Relaxed structures: Sr5Al5Sn

One point defect at a time was put into Sr5Al5Sn: Al vacancy (6-fold site); Sr vacancy (16-fold site); B interstitial. The perfect cell has 44 atoms. Its lattice was held, and the atoms relaxed.

A neutral Al vacancy (6-fold site) in Sr5Al5Sn (P-6m2), 44-atom cell, relaxed in r2SCAN:
{"group": "Amm2", "cell": {"a": 10.804, "b": 11.659, "c": 20.194}, "sites": [["Al", "2b", 0.5, 0, 0.5856], ["Al", "4c", 0.3059, 0, 0.5004], ["Al", "4c", 0.3426, 0, 0.0044], ["Al", "4e", 0.5, 0.1186, 0.2154], ["Al", "4e", 0.5, 0.1193, 0.7058], ["Al", "4e", 0.5, 0.1233, 0.4561], ["Al", "4e", 0.5, 0.1454, 0.9498], ["Al", "4e", 0.5, 0.2448, 0.3332], ["Al", "8f", 0.3073, 0.2488, 0.7479], ["Sn", "2a", 0, 0, 0.3326], ["Sn", "2a", 0, 0, 0.8394], ["Sn", "4d", 0, 0.2487, 0.0838], ["Sr", "2a", 0, 0, 0.004], ["Sr", "2a", 0, 0, 0.4998], ["Sr", "4c", 0.1914, 0, 0.169], ["Sr", "4c", 0.1976, 0, 0.6648], ["Sr", "4c", 0.3219, 0, 0.334], ["Sr", "4c", 0.3271, 0, 0.8314], ["Sr", "4d", 0, 0.2468, 0.7503], ["Sr", "8f", 0.1951, 0.25, 0.4167], ["Sr", "8f", 0.3283, 0.2499, 0.5825]]}

A neutral Al vacancy (6-fold site) in Sr5Al5Sn (P-6m2), 44-atom cell, relaxed in PBEsol:
{"group": "Amm2", "cell": {"a": 10.651, "b": 11.549, "c": 20.004}, "sites": [["Al", "2b", 0.5, 0, 0.9143], ["Al", "4c", 0.3034, 0, 0.9999], ["Al", "4c", 0.3297, 0, 0.4964], ["Al", "4e", 0.5, 0.1183, 0.2869], ["Al", "4e", 0.5, 0.1198, 0.7944], ["Al", "4e", 0.5, 0.1252, 0.044], ["Al", "4e", 0.5, 0.1402, 0.5492], ["Al", "4e", 0.5, 0.2457, 0.1662], ["Al", "8f", 0.304, 0.2492, 0.7518], ["Sn", "2a", 0, 0, 0.1673], ["Sn", "2a", 0, 0, 0.6612], ["Sn", "4d", 0, 0.2499, 0.9154], ["Sr", "2a", 0, 0, 0.0005], ["Sr", "2a", 0, 0, 0.4957], ["Sr", "4c", 0.1906, 0, 0.3307], ["Sr", "4c", 0.1971, 0, 0.8351], ["Sr", "4c", 0.3227, 0, 0.1663], ["Sr", "4c", 0.3268, 0, 0.6689], ["Sr", "4d", 0, 0.2469, 0.7491], ["Sr", "8f", 0.1955, 0.2496, 0.5831], ["Sr", "8f", 0.3279, 0.2499, 0.9174]]}

A neutral Al vacancy (6-fold site) in Sr5Al5Sn (P-6m2), 44-atom cell, relaxed in r2SCAN+SOC:
{"group": "Amm2", "cell": {"a": 10.798, "b": 11.659, "c": 20.193}, "sites": [["Al", "2b", 0.5, 0, 0.5855], ["Al", "4c", 0.3057, 0, 0.5004], ["Al", "4c", 0.3428, 0, 0.0045], ["Al", "4e", 0.5, 0.1186, 0.2154], ["Al", "4e", 0.5, 0.1193, 0.7058], ["Al", "4e", 0.5, 0.1233, 0.4561], ["Al", "4e", 0.5, 0.1455, 0.9497], ["Al", "4e", 0.5, 0.2448, 0.3332], ["Al", "8f", 0.3071, 0.2487, 0.7478], ["Sn", "2a", 0, 0, 0.3326], ["Sn", "2a", 0, 0, 0.8394], ["Sn", "4d", 0, 0.2486, 0.0838], ["Sr", "2a", 0, 0, 0.0041], ["Sr", "2a", 0, 0, 0.4998], ["Sr", "4c", 0.1916, 0, 0.1689], ["Sr", "4c", 0.1978, 0, 0.6648], ["Sr", "4c", 0.3218, 0, 0.334], ["Sr", "4c", 0.327, 0, 0.8315], ["Sr", "4d", 0, 0.2469, 0.7503], ["Sr", "8f", 0.195, 0.2499, 0.4167], ["Sr", "8f", 0.3282, 0.2498, 0.5824]]}

A neutral Sr vacancy (16-fold site) in Sr5Al5Sn (P-6m2), 44-atom cell, relaxed in r2SCAN:
{"group": "P3m1", "cell": {"a": 11.659, "c": 10.804}, "sites": [["Al", "1b", "1/3", "2/3", 0.3068], ["Al", "1b", "1/3", "2/3", 0.6829], ["Al", "3d", 0.2463, 0.4925, 0.4949], ["Al", "3d", 0.3258, 0.1629, 0.3173], ["Al", "3d", 0.3328, 0.1664, 0.6939], ["Al", "3d", 0.5063, 0.2532, 0.504], ["Al", "6e", 0.0077, 0.2543, 0.5038], ["Sn", "1a", 0, 0, 0.0032], ["Sn", "3d", 0.0083, 0.5041, 0.9864], ["Sr", "1a", 0, 0, 0.3315], ["Sr", "1a", 0, 0, 0.6774], ["Sr", "1b", "1/3", "2/3", 0.9965], ["Sr", "1c", "2/3", "1/3", 0.8148], ["Sr", "3d", 0.1673, 0.3346, 0.1983], ["Sr", "3d", 0.1677, 0.3355, 0.8082], ["Sr", "3d", 0.3427, 0.1713, 0.0082], ["Sr", "3d", 0.5001, 0.0002, 0.6672], ["Sr", "3d", 0.5129, 0.0257, 0.3112]]}

A neutral Sr vacancy (16-fold site) in Sr5Al5Sn (P-6m2), 44-atom cell, relaxed in PBEsol:
{"group": "P3m1", "cell": {"a": 11.549, "c": 10.651}, "sites": [["Al", "1b", "1/3", "2/3", 0.3125], ["Al", "1b", "1/3", "2/3", 0.6969], ["Al", "3d", 0.2464, 0.4928, 0.505], ["Al", "3d", 0.3258, 0.1629, 0.6864], ["Al", "3d", 0.3329, 0.1664, 0.3021], ["Al", "3d", 0.5064, 0.2532, 0.4961], ["Al", "6e", 0.0077, 0.2544, 0.4961], ["Sn", "1a", 0, 0, 0.9965], ["Sn", "3d", 0.0081, 0.5041, 0.0143], ["Sr", "1a", 0, 0, 0.3229], ["Sr", "1a", 0, 0, 0.6679], ["Sr", "1b", "1/3", "2/3", 0.0031], ["Sr", "1c", "2/3", "1/3", 0.1856], ["Sr", "3d", 0.1671, 0.3341, 0.8021], ["Sr", "3d", 0.1677, 0.3354, 0.1921], ["Sr", "3d", 0.3425, 0.1713, 0.9918], ["Sr", "3d", 0.5001, 0.0001, 0.333], ["Sr", "3d", 0.5119, 0.0239, 0.6881]]}

A neutral Sr vacancy (16-fold site) in Sr5Al5Sn (P-6m2), 44-atom cell, relaxed in r2SCAN+SOC:
{"group": "P3m1", "cell": {"a": 11.659, "c": 10.798}, "sites": [["Al", "1b", "1/3", "2/3", 0.3067], ["Al", "1b", "1/3", "2/3", 0.6831], ["Al", "3d", 0.2463, 0.4925, 0.4949], ["Al", "3d", 0.3258, 0.1629, 0.3172], ["Al", "3d", 0.3328, 0.1664, 0.6939], ["Al", "3d", 0.5063, 0.2532, 0.504], ["Al", "6e", 0.0077, 0.2543, 0.5038], ["Sn", "1a", 0, 0, 0.0031], ["Sn", "3d", 0.0083, 0.5042, 0.9865], ["Sr", "1a", 0, 0, 0.3314], ["Sr", "1a", 0, 0, 0.6774], ["Sr", "1b", "1/3", "2/3", 0.9966], ["Sr", "1c", "2/3", "1/3", 0.8147], ["Sr", "3d", 0.1673, 0.3346, 0.1984], ["Sr", "3d", 0.1678, 0.3355, 0.8082], ["Sr", "3d", 0.3427, 0.1713, 0.0082], ["Sr", "3d", 0.5001, 0.0002, 0.6673], ["Sr", "3d", 0.5128, 0.0257, 0.3112]]}

A neutral B interstitial in Sr5Al5Sn (P-6m2), 44-atom cell, relaxed in r2SCAN:
45
Lattice="0 0 10.8038 5.8296 -10.0971 0 11.6592 0 0" pbc="T T T"
Sr 2.953 -5.055 0.008
Sr 8.695 -5.055 0.008
Sn 2.888 -1.68 0.032
Sn 8.76 -1.68 0.032
Sr 8.782 -8.409 2.017
Sr 14.525 -8.409 2.017
Sr 5.824 -3.215 2.128
Sr 11.654 -3.349 2.164
Al 5.824 -9.81 3.064
Al 2.926 -5.027 3.291
Al 8.722 -5.027 3.291
Al 5.824 -0.017 3.322
Sr 5.824 -6.573 3.381
Sr 11.654 -6.753 3.504
Sr 2.757 -1.651 3.642
Sr 8.891 -1.651 3.642
B 11.654 -0.561 4.966
Al 7.364 -9.091 5.251
Al 15.943 -9.091 5.251
Al 10.129 -9.229 5.367
Al 13.178 -9.229 5.367
Al 8.75 -6.773 5.369
Al 14.558 -6.773 5.369
Al 10.157 -4.376 5.419
Al 13.15 -4.376 5.419
Al 4.412 -4.171 5.399
Al 7.236 -4.171 5.399
Al 5.824 -1.758 5.382
Al 11.654 -2.383 5.858
Sr 5.824 -6.752 7.2
Al 11.654 -0.051 7.19
Sr 11.654 -6.794 7.26
Sr 2.887 -1.723 7.298
Sr 8.761 -1.723 7.298
Al 5.824 -0.021 7.43
Al 2.962 -5.114 7.5
Al 8.685 -5.114 7.5
Sr 8.746 -8.404 8.641
Sr 14.561 -8.404 8.641
Sr 5.824 -3.405 8.667
Sr 11.654 -3.562 8.914
Sr 11.654 -0.002 10.632
Sn 5.824 -6.744 10.666
Sn 11.654 -6.728 10.8
Sr 5.824 -0.003 10.763

A neutral B interstitial in Sr5Al5Sn (P-6m2), 44-atom cell, relaxed in PBEsol:
45
Lattice="0 0 10.6506 5.7747 -10.002 0 11.5493 0 0" pbc="T T T"
Sr 2.922 -5.008 0.003
Sr 8.616 -5.008 0.003
Sn 2.864 -1.667 0.044
Sn 8.674 -1.667 0.044
Sr 8.703 -8.329 1.984
Sr 14.385 -8.329 1.984
Sr 11.544 -3.324 2.123
Sr 5.769 -3.199 2.096
Al 5.769 -9.737 2.97
Al 2.897 -4.978 3.205
Al 8.641 -4.978 3.205
Al 5.769 -0.019 3.234
Sr 5.769 -6.522 3.348
Sr 11.544 -6.693 3.448
Sr 2.729 -1.635 3.589
Sr 8.809 -1.635 3.589
B 11.544 -0.519 4.9
Al 7.317 -9.006 5.185
Al 15.771 -9.006 5.185
Al 10.045 -9.145 5.295
Al 13.042 -9.145 5.295
Al 8.668 -6.71 5.291
Al 14.419 -6.71 5.291
Al 10.073 -4.343 5.333
Al 13.014 -4.343 5.333
Al 4.373 -4.131 5.32
Al 7.165 -4.131 5.32
Al 5.769 -1.739 5.306
Al 11.544 -2.345 5.772
Sr 5.769 -6.684 7.106
Al 11.544 -0.038 7.132
Sr 11.544 -6.729 7.159
Sr 2.859 -1.702 7.197
Sr 8.68 -1.702 7.197
Al 2.931 -5.058 7.428
Al 8.608 -5.058 7.428
Al 5.769 -0.024 7.369
Sr 8.672 -8.326 8.522
Sr 14.415 -8.326 8.522
Sr 5.769 -3.364 8.544
Sr 11.544 -3.533 8.785
Sn 5.769 -6.683 10.53
Sr 11.544 -0.006 10.459
Sn 11.544 -6.669 10.644
Sr 5.769 -0.005 10.615

A neutral B interstitial in Sr5Al5Sn (P-6m2), 44-atom cell, relaxed in r2SCAN+SOC:
45
Lattice="0 0 10.798 5.8293 -10.0966 0 11.6585 0 0" pbc="T T T"
Sr 2.953 -5.054 0.008
Sr 8.694 -5.054 0.008
Sn 2.888 -1.679 0.031
Sn 8.759 -1.679 0.031
Sr 8.782 -8.409 2.017
Sr 14.524 -8.409 2.017
Sr 5.824 -3.214 2.128
Sr 11.653 -3.347 2.163
Al 5.824 -9.809 3.062
Al 2.925 -5.027 3.288
Al 8.722 -5.027 3.288
Al 5.824 -0.017 3.319
Sr 5.824 -6.572 3.378
Sr 11.653 -6.752 3.502
Sr 2.757 -1.651 3.64
Sr 8.891 -1.651 3.64
B 11.653 -0.562 4.964
Al 7.363 -9.09 5.247
Al 15.943 -9.09 5.247
Al 10.129 -9.228 5.364
Al 13.177 -9.228 5.364
Al 8.749 -6.772 5.366
Al 14.557 -6.772 5.366
Al 10.155 -4.377 5.417
Al 13.15 -4.377 5.417
Al 4.411 -4.17 5.396
Al 7.236 -4.17 5.396
Al 5.824 -1.757 5.379
Al 11.653 -2.384 5.853
Sr 5.824 -6.752 7.196
Al 11.653 -0.052 7.187
Sr 11.653 -6.794 7.256
Sr 2.887 -1.723 7.294
Sr 8.761 -1.723 7.294
Al 5.824 -0.021 7.426
Al 2.963 -5.114 7.498
Al 8.684 -5.114 7.498
Sr 8.746 -8.403 8.636
Sr 14.559 -8.403 8.636
Sr 5.824 -3.405 8.662
Sr 11.653 -3.564 8.909
Sr 11.653 -0.002 10.626
Sn 5.824 -6.743 10.661
Sn 11.653 -6.727 10.794
Sr 5.824 -0.003 10.757
